Relaxed structures: amorphous Ta56Hf27La12Ge5 oxide

A learned potential made each cell by melting and quenching, and DFT then relaxed it at 0 K.

A cell of the glass, with its volume free (GeHf9La4O71Ta18), relaxed in r2SCAN+rVV10:
103
Lattice="11.1454 0 0 0 11.1454 0 0 0 11.1454" pbc="T T T"
O 2.701 6.251 0.145
O 5.586 7.208 0.12
O 8.999 8.216 0.189
O 10.562 10.869 0.185
O 1.94 2.974 0.295
O 6.167 0.906 0.384
O 4.641 4.311 0.391
O 0.501 8.478 0.56
O 6.855 3.219 0.773
Hf 4.422 0.041 0.913
Ta 1.014 6.652 0.896
O 2.13 0.358 1.039
La 8.977 4.765 1.044
O 5.787 9.548 1.156
Ta 9.926 9.571 1.456
O 4.168 2.027 1.771
Ta 2.056 2.008 1.945
O 0.265 5.118 1.863
Ta 5.069 7.761 1.919
O 8.375 10.725 1.879
Hf 7.323 1.432 1.986
Ta 5.372 4.123 2.19
O 3.284 8.392 2.242
O 7.029 5.117 2.347
O 0.348 2.531 2.527
O 8.915 2.606 2.526
O 4.558 5.995 2.491
O 7.015 7.618 2.491
O 0.208 9.993 2.594
O 0.639 7.317 2.79
O 3.807 10.794 2.777
O 6.219 0.248 3.152
O 6.24 2.686 3.226
O 9.327 5.855 3.237
O 9.251 8.744 3.153
O 4.058 3.816 3.547
Hf 7.288 9.602 3.48
Ge 0.184 5.721 3.641
O 5.354 8.851 3.699
Hf 4.539 1.472 3.823
O 2.549 1.729 3.771
Ta 10.173 2.547 3.946
Ta 7.545 6.242 3.907
Ta 3.453 9.287 4.021
O 1.889 5.328 4.09
Hf 11.068 8.78 4.201
O 10.762 0.85 4.485
O 5.867 5.519 4.591
Ta 3.692 5.569 4.555
O 10.73 4.251 4.762
O 3.577 7.473 4.8
O 1.74 9.403 4.929
O 7.49 7.926 5.022
O 8.015 10.635 4.976
O 10.953 6.841 5.121
O 4.06 10.865 5.176
O 8.84 2.181 5.33
O 8.155 5.392 5.599
O 4.933 2.11 5.786
O 10.321 9.695 5.836
Ta 9.423 0.38 5.889
O 3.913 4.879 6.227
Hf 9.973 5.537 6.365
La 6.107 4.284 6.645
Ta 4.072 0.747 6.808
Ta 7.314 7.89 6.977
O 6.117 6.594 7.229
O 6.604 9.617 7.219
O 10.755 0.696 7.299
O 9.135 7.245 7.269
La 1 10.066 7.333
O 2.61 1.549 7.542
O 8.32 0.389 7.558
O 9.326 3.956 7.605
O 3.592 9.965 7.582
O 5.317 0.832 8.163
O 10.881 5.997 8.227
Ta 6.885 10.983 8.62
O 0.44 3.118 8.958
O 4.067 7.057 8.978
O 10.518 8.998 9.006
O 7.756 7.986 9.057
Ta 3.807 8.923 9.128
O 5.553 4.246 9.203
O 2.895 4.334 9.191
Ta 10.176 4.381 9.192
O 7.192 1.867 9.343
Ta 9.658 7.394 9.281
O 1.908 8.871 9.269
O 1.218 0.489 9.527
La 9.883 1.059 9.474
Hf 2.203 2.371 9.541
O 5.627 9.6 9.552
O 8.739 5.612 9.876
Ta 4.047 5.428 10.034
O 7.941 10.51 10.113
O 4.131 1.759 10.242
Ta 5.83 2.647 10.356
O 9.562 3.176 10.577
O 10.939 6.198 10.677
Hf 7.039 8.727 10.843
O 3.457 9.874 10.819
Hf 1.346 10.152 10.851

A cell of the glass, with its volume free (Ge2Hf8La4O71Ta18), relaxed in r2SCAN+rVV10:
103
Lattice="11.0776 0 0 0 11.0776 0 0 0 11.0776" pbc="T T T"
Ta 9.796 9.337 0.04
O 3.775 4.6 0.449
O 10.514 2.482 0.533
O 3.931 7.096 0.476
Hf 1.933 5.549 0.558
O 10.909 5.427 0.795
O 3.872 1.898 0.943
O 1.783 3.486 0.899
Hf 6.069 1.745 0.969
O 7.915 3.406 1.221
O 5.286 10.91 1.168
O 10.241 8.178 1.426
La 6.007 8.532 1.378
Ta 3.391 0.017 1.641
O 6.287 5.776 1.634
O 1.668 0.752 1.667
O 7.542 0.91 2.039
Ta 0.652 2.363 2.059
O 3.096 9.309 2.251
O 1.793 6.514 2.385
O 5.685 3.039 2.591
Ta 7.297 4.568 2.683
O 8.875 5.612 2.736
Hf 10.708 6.642 2.745
O 10.428 1.197 2.928
O 7.502 9.341 2.912
O 0.052 3.872 2.983
O 4.612 7.427 3.294
O 3.845 0.667 3.378
Ta 8.637 1.479 3.398
Ta 2.743 7.903 3.479
O 2.114 2.765 3.697
Ta 4.096 2.948 3.73
O 8.255 3.199 3.983
O 4.015 4.73 4.008
O 0.847 8.262 3.951
O 9.555 7.777 4.092
O 6.621 5.127 4.4
O 0.034 5.625 4.669
Ta 7.427 9.379 4.748
O 8.226 0.509 4.899
Ta 0.849 3.932 4.879
O 3.16 9.368 4.924
Hf 5.112 6.338 4.989
O 6.824 7.615 5.062
O 2.972 6.946 5.193
O 5.881 10.319 5.19
Hf 4.143 0.133 5.326
O 4.71 2.164 5.284
Ta 10.654 8.723 5.428
O 10.687 2.795 5.512
La 8.666 5.989 5.457
O 11.017 10.68 5.534
O 8.914 9.365 5.921
O 2.399 0.974 6.114
O 1.987 4.202 6.444
O 4.644 5.053 6.512
O 10.377 7.313 6.63
O 4.91 7.697 6.717
Ta 3.079 8.264 6.665
O 1.251 9.052 6.846
La 8.883 2.06 6.913
Ta 1.075 0.074 6.964
O 9.059 4.381 7.104
O 3.93 10.166 7.176
O 2.375 6.641 7.577
Ta 3.301 4.92 7.731
O 6.493 0.797 7.814
O 11.07 1.369 7.848
O 7.323 6.366 7.751
O 6.938 3.473 8.067
O 7.406 9.077 8.066
O 3.972 3.225 8.519
Ge 8.085 4.964 8.514
Hf 5.971 7.68 8.525
La 0.203 6.713 8.627
O 1.821 10.701 8.72
Ta 5.762 2.279 8.836
O 3.532 8.411 8.87
O 9.102 0.284 8.955
O 4.722 5.883 8.99
Ta 3.711 10.507 9.061
Ta 7.386 10.575 9.146
O 9.63 5.418 9.43
O 9.494 2.826 9.474
O 5.504 9.83 9.538
O 4.092 1.178 9.6
O 2.152 4.712 9.605
O 10.191 8.54 9.568
Ta 10.747 1.437 9.839
O 1.514 2.017 9.953
O 6.794 1.234 10.204
O 7.46 4.827 10.22
O 6.354 7.336 10.446
Ta 3.125 2.988 10.483
O 5.443 3.238 10.548
Ge 2.991 8.138 10.549
O 1.458 7.348 10.619
Hf 5.528 5.452 10.812
O 7.936 9.72 10.915
O 3.074 9.901 10.905
O 10.735 10.978 11.019
Hf 9.389 4.209 11.068

A cell of the glass, with its volume free (Ge2Hf9La3O69Ta17), relaxed in r2SCAN+rVV10:
100
Lattice="11.2064 0 0 0 11.2064 0 0 0 11.2064" pbc="T T T"
O 2.481 3.719 0.063
O 7.676 8.313 0.14
Hf 9.741 8.758 0.068
Ge 7.68 6.457 0.16
O 6.325 3.19 0.378
O 10.078 4.262 0.65
Ta 2.34 1.698 0.72
O 6.024 6.106 0.745
O 8.752 2.048 0.753
Hf 4.58 4.082 0.81
O 4.847 8.589 0.835
O 0.579 2.475 1.005
O 0.838 5.808 1.172
O 3.69 5.89 1.221
O 10.114 10.314 1.375
O 6.507 10.327 1.49
O 8.206 5.838 1.823
Ta 10.255 5.979 1.756
O 3.724 2.592 1.95
O 10.121 7.889 2.116
Ta 9.329 3.08 2.316
O 2.25 0.642 2.381
La 2.454 7.358 2.403
O 1.161 9.341 2.746
O 5.108 4.409 2.939
Hf 5.548 9.31 2.886
O 10.186 4.708 3.144
Hf 6.65 5.67 3.107
O 7.74 3.445 3.197
Ta 10.409 9.611 3.175
O 5.9 7.457 3.303
O 10.043 1.835 3.418
O 3.609 9.463 3.394
Ta 2.159 10.669 3.778
O 4.782 0.978 3.873
Hf 4.214 2.867 3.898
O 1.843 5.824 4.066
O 9.035 10.375 4.135
O 0.222 10.928 4.363
O 10.83 8.138 4.539
O 6.145 10.11 4.63
O 7.395 5.4 4.873
O 7.662 1.346 5.036
O 2.569 3.167 5.079
Ta 5.962 0.596 5.325
O 2.552 0.654 5.286
Hf 9.738 0.799 5.274
O 5.589 2.882 5.434
Hf 7.578 3.496 5.415
O 2.028 9.308 5.648
Ta 1.896 5.03 5.729
O 9.445 2.829 5.981
Ta 0.474 8.155 6.164
O 3.521 5.429 6.376
Ta 1.994 1.875 6.627
O 0.788 6.373 6.63
O 7.31 8.945 6.654
O 0.219 1.282 6.89
O 0.981 3.646 6.884
O 9.029 0.135 6.994
O 5.287 0.477 7.082
O 4.412 8.942 7.149
O 10.41 8.869 7.207
Ge 2.854 9.677 7.218
O 7.27 4.146 7.32
O 6.248 6.443 7.618
Hf 10.285 3.06 7.816
O 2.721 0.092 7.866
O 3.337 2.447 7.891
O 9.777 4.963 7.905
Ta 6.074 8.336 7.85
La 4.929 4.408 7.955
O 1.693 8.592 8.007
Hf 8.741 9.703 7.98
Ta 8.095 5.743 8.235
O 8.467 7.541 8.498
Ta 4.426 0.99 8.916
O 5.905 2.207 9.034
O 6.937 9.706 9.003
O 3.427 6.837 9.071
O 8.885 2.293 9.204
O 0.229 2.978 9.574
Ta 1.616 7.372 9.581
O 0.907 5.633 9.691
O 5.695 7.897 9.829
O 9.498 10.132 9.833
O 4.678 10.553 9.849
O 7.633 5.268 9.978
O 4.631 4.984 10.17
O 0.246 8.362 10.394
Ta 7.378 2.118 10.45
O 7.046 0.351 10.645
O 3.803 1.742 10.568
La 10.527 0.847 10.754
Ta 4.364 6.864 10.82
O 1.547 0.365 10.929
Ta 6.124 9.685 10.923
Ta 0.671 4.193 10.985
O 9.529 6.665 11.157
O 2.591 7.764 11.166

A cell of the glass, with its volume free (GeHf8La4O69Ta18), relaxed in r2SCAN+rVV10:
100
Lattice="11.0657 0 0 0 11.0657 0 0 0 11.0657" pbc="T T T"
O 9.255 5.128 0.153
O 1.083 8.644 0.18
O 9.722 10.594 0.234
O 2.866 2.519 0.593
O 3.609 9.308 0.555
O 6.732 6.503 0.747
O 7.144 10.153 0.653
La 4.236 0.555 0.783
Ta 10.413 8.805 0.954
O 3.014 6.483 1.245
Hf 2.449 4.447 1.32
Ta 10.311 1.03 1.42
O 1.096 1.001 1.53
O 9.217 7.395 1.52
O 10.106 2.95 1.601
Ta 2.575 8.166 1.645
Ta 9.964 4.757 1.825
O 0.632 5.385 1.873
O 4.428 4.084 2.084
O 8.533 1.057 2.294
O 0.768 8.097 2.482
O 10.291 10.147 2.455
Ta 7.42 10.598 2.483
Hf 7.248 6.843 2.598
O 5.859 0.341 2.812
O 8.196 5.027 2.771
O 3.649 1.406 2.905
O 1.662 3.272 3.085
O 7.327 8.783 3.199
O 5.503 6.344 3.319
O 3.336 8.324 3.409
O 1.727 10.496 3.366
Ta 1.916 1.378 3.454
Ge 4.389 5.053 3.523
O 10.755 1.436 3.765
O 2.687 5.465 3.758
O 10.347 4.515 4.013
Ta 0.381 9.279 3.996
O 9.98 8.12 4.123
O 8.141 10.742 4.483
O 8.164 2.701 4.616
Ta 1.134 4.65 4.635
Hf 8.452 4.724 4.846
O 7.797 6.698 4.772
Ta 9.254 1.2 4.875
La 5.12 1.293 5.017
O 4.839 4.16 4.991
Hf 8.349 8.593 5.127
O 4.512 10.117 5.087
O 2.578 1.281 5.254
Ta 3.487 8.65 5.286
O 10.533 10.438 5.397
O 1.57 8.835 5.53
O 0.711 6.161 5.646
O 4.201 6.879 5.602
O 1.513 3.46 5.991
O 6.94 4.646 6.39
Ta 5.113 5.494 6.498
O 6.954 9.205 6.492
O 9.42 5.011 6.571
O 6.748 1.162 6.701
O 9.637 1.544 6.692
O 9.662 8.3 6.705
Hf 2.23 1.77 7.19
Ta 11.01 9.754 7.206
Hf 10.712 6.512 7.352
O 4.11 8.862 7.4
O 1.521 10.816 7.437
O 4.266 1.451 7.465
O 6.021 6.809 7.533
O 3.9 4.872 7.697
Ta 5.961 8.712 7.914
Ta 7.996 4.685 8.082
O 0.668 8.263 8.116
O 0.873 5.366 8.336
Ta 5.988 1.426 8.396
O 0.567 1.903 8.38
O 6.578 3.25 8.522
O 9.871 10.577 8.48
Ta 9.756 1.626 8.649
O 9.203 3.409 8.746
O 9.119 6.239 8.657
O 2.637 2.99 8.836
O 6.094 10.474 8.884
Ta 2.55 5.114 9.176
O 2.907 6.915 9.338
La 2.546 9.19 9.305
O 8.033 1.009 9.358
O 7.161 8.309 9.42
O 7.02 5.436 9.536
Hf 8.104 10.089 9.947
O 2.441 0.499 10.043
O 5.458 1.746 10.34
Ta 1.582 2.172 10.274
O 9.481 8.467 10.323
O 10.647 1.678 10.544
Hf 8.273 6.769 10.513
O 1.322 4.199 10.642
O 3.788 4.75 10.652
La 5.826 4.06 10.984

A cell of the glass, with its volume free (Ge2Hf8La4O66Ta16), relaxed in r2SCAN+rVV10:
96
Lattice="10.892 0 0 0 10.892 0 0 0 10.892" pbc="T T T"
O 8.174 2.409 0.016
O 4.793 6.64 0.04
O 1.417 3.522 0.065
La 6.19 8.988 0.065
O 8.049 7.065 0.158
O 7.407 4.693 1.11
O 1.347 1.11 1.229
Hf 3.062 2.569 1.344
O 4.004 0.631 1.418
O 3.934 4.326 1.386
Hf 5.507 5.508 1.503
O 2.467 7.514 1.637
La 0.823 5.295 1.67
O 10.021 3.37 1.76
O 8.872 9.344 1.759
Hf 8.021 2.83 1.977
O 10.147 6.914 2.065
O 6.309 7.351 2.132
Ta 8.454 7.505 2.08
O 6.107 2.312 2.217
O 6.475 10.282 2.165
Ta 0.162 1.907 2.379
O 9.21 1.057 2.489
Ta 5.223 0.711 2.828
O 1.606 3.153 2.849
Ta 8.254 10.373 3.274
O 8.005 6.14 3.427
O 3.749 2.145 3.462
O 5.244 5.432 3.544
O 1.79 6.009 3.618
Ta 2.514 7.749 3.67
O 10.637 4.611 3.919
O 4.328 7.957 3.907
O 7.815 8.549 3.905
O 8.02 3.475 3.994
O 1.432 9.257 4.004
O 7.067 0.744 4.103
O 0.649 1.221 4.12
Hf 6.199 7.216 4.345
O 4.626 10.767 4.443
Ta 8.997 5.027 4.703
O 9.663 10.145 4.697
Ta 2.377 2.285 4.826
Ge 4.548 4.796 5.039
O 2.909 4.281 5.113
O 10.217 6.641 5.325
Ta 0.583 10.391 5.401
O 2.384 0.386 5.489
Hf 0.962 5.392 5.494
Hf 7.086 2.157 5.576
O 5.798 3.735 5.599
O 2.237 7.114 5.627
O 9.01 1.751 5.735
O 7.595 6.015 5.848
O 0.961 3.159 5.914
O 6.316 8.472 5.99
O 5.025 6.181 6.055
Ta 4.221 0.094 6.348
O 3.702 2.161 6.299
O 9.737 4.311 6.337
La 8.849 8.175 6.301
O 5.963 0.796 6.579
O 0.592 9.001 6.656
O 3.684 9.165 6.785
O 0.246 0.751 6.889
Ta 10.265 2.469 6.913
O 7.542 3.232 7.307
Hf 6.485 5.04 7.371
Hf 1.971 7.69 7.569
Ta 5.276 8.059 7.589
O 1.06 5.851 7.657
O 4.876 4.151 8.141
O 3.538 0.599 8.183
O 8.811 1.226 8.314
O 6.564 6.828 8.276
O 2.256 3.466 8.398
O 9.138 8.962 8.373
Ta 3.938 2.537 8.476
O 3.733 7.196 8.523
O 10.429 3.249 8.673
O 5.739 9.415 8.674
O 5.848 1.938 9.186
Ta 7.568 2.488 9.156
O 7.531 4.556 9.305
Ta 9.271 10.525 9.332
Ta 0.936 4.424 9.371
O 1.774 8.496 9.467
O 10.889 10.721 10.131
La 2.324 10.783 10.18
O 3.49 2.182 10.278
O 1.837 5.946 10.302
O 10.123 5.246 10.424
O 7.861 10.524 10.474
Ge 8.41 5.386 10.593
Ta 3.04 7.451 10.626
O 3.873 9.166 10.852

A cell of the glass, with its volume free (GeHf9La4O71Ta18), relaxed in r2SCAN+rVV10:
103
Lattice="11.2528 0 0 0 11.2528 0 0 0 11.2528" pbc="T T T"
Ta 9.202 1.672 0.284
Ta 6.165 9.378 0.29
Ta 3.168 3.247 0.528
O 1.756 4.526 0.541
O 4.669 1.758 0.682
O 2.234 7.527 0.675
O 1.415 10.253 0.716
Ta 11.119 4.76 0.765
Hf 3.675 0.052 0.909
O 9.867 3.27 0.91
O 10.568 0.542 1.157
O 2.148 1.764 1.236
O 4.674 4.196 1.236
O 7.734 9.672 1.349
Hf 6.238 2.739 1.447
O 10.431 9.037 1.506
O 7.871 1.208 1.573
Ta 6.665 6.062 1.715
O 5.566 7.821 1.651
O 10.733 6.173 1.784
O 5.446 10.578 1.837
O 8.179 7.023 2.075
Hf 0.961 0.395 2.365
O 7.054 4.318 2.475
O 0.333 3.817 2.646
La 1.101 7.652 2.567
Ta 8.992 8.735 2.729
O 2.943 11.21 2.791
Hf 7.078 11.149 3.054
O 6.055 1.765 3.188
O 3.237 8.486 3.448
O 0.97 9.921 3.429
Ta 5.153 8.378 3.548
O 9.008 10.538 3.482
O 5.916 6.504 3.669
O 7.019 8.983 3.772
O 0.701 1.432 4.121
O 9.361 2.634 4.204
O 9.86 8.148 4.243
Ta 11.109 3.207 4.265
O 1.481 6.174 4.401
O 4.817 10.136 4.388
Ta 2.604 10.126 4.499
La 7.193 3.047 4.833
O 7.11 0.368 5.086
O 3.187 0.63 5.244
O 10.657 4.801 5.38
O 8.364 5.935 5.431
O 1.521 3.499 5.531
O 4.834 7.628 5.52
Ta 6.523 6.489 5.596
Hf 5.185 0.428 5.732
O 0.955 10.533 5.756
La 9.355 9.84 5.919
Ta 1.316 5.466 6.034
O 5.344 2.341 6.084
O 5.932 4.865 6.063
O 2.998 9.187 6.143
Hf 1.568 1.386 6.188
O 3.173 5.471 6.663
O 10.929 2.037 6.839
O 1.664 7.325 6.828
Ta 9.406 5.232 6.87
Ta 3.574 7.46 7.109
O 6.854 7.39 7.174
O 8.508 3.662 7.252
O 10.659 8.263 7.544
Hf 1.205 9.45 7.528
O 5.316 10.856 7.498
O 2.637 2.38 7.644
O 11.184 5.563 7.622
O 10.587 10.778 7.731
O 1.971 0.113 7.807
La 4.475 3.806 7.762
O 7.882 9.848 7.752
O 8.32 1.18 8.044
Ta 10.37 1.224 8.417
O 8.785 6.25 8.399
O 4.748 6.534 8.411
O 3.102 8.684 8.537
Ta 6.864 11.135 8.513
O 6.084 1.888 8.703
O 6.59 4.51 8.87
Ta 7.589 2.925 9.017
Ge 2.351 1.341 9.116
Hf 6.682 6.567 9.065
Ta 10.689 7.088 9.131
O 1.187 7.327 9.509
O 0.623 1.606 9.563
O 0.802 9.836 9.647
O 9.46 2.587 9.689
O 3.236 2.991 9.955
O 3.148 0.26 10.205
O 6.598 8.202 10.173
O 9.574 0.094 10.252
O 9.98 8.46 10.303
O 10.577 5.492 10.367
O 6.573 10.864 10.356
Hf 2.421 8.79 10.517
O 7.395 2.682 10.949
Ta 10.789 10.038 11.07
O 6.753 5.84 11.151
O 4.216 9.481 11.247
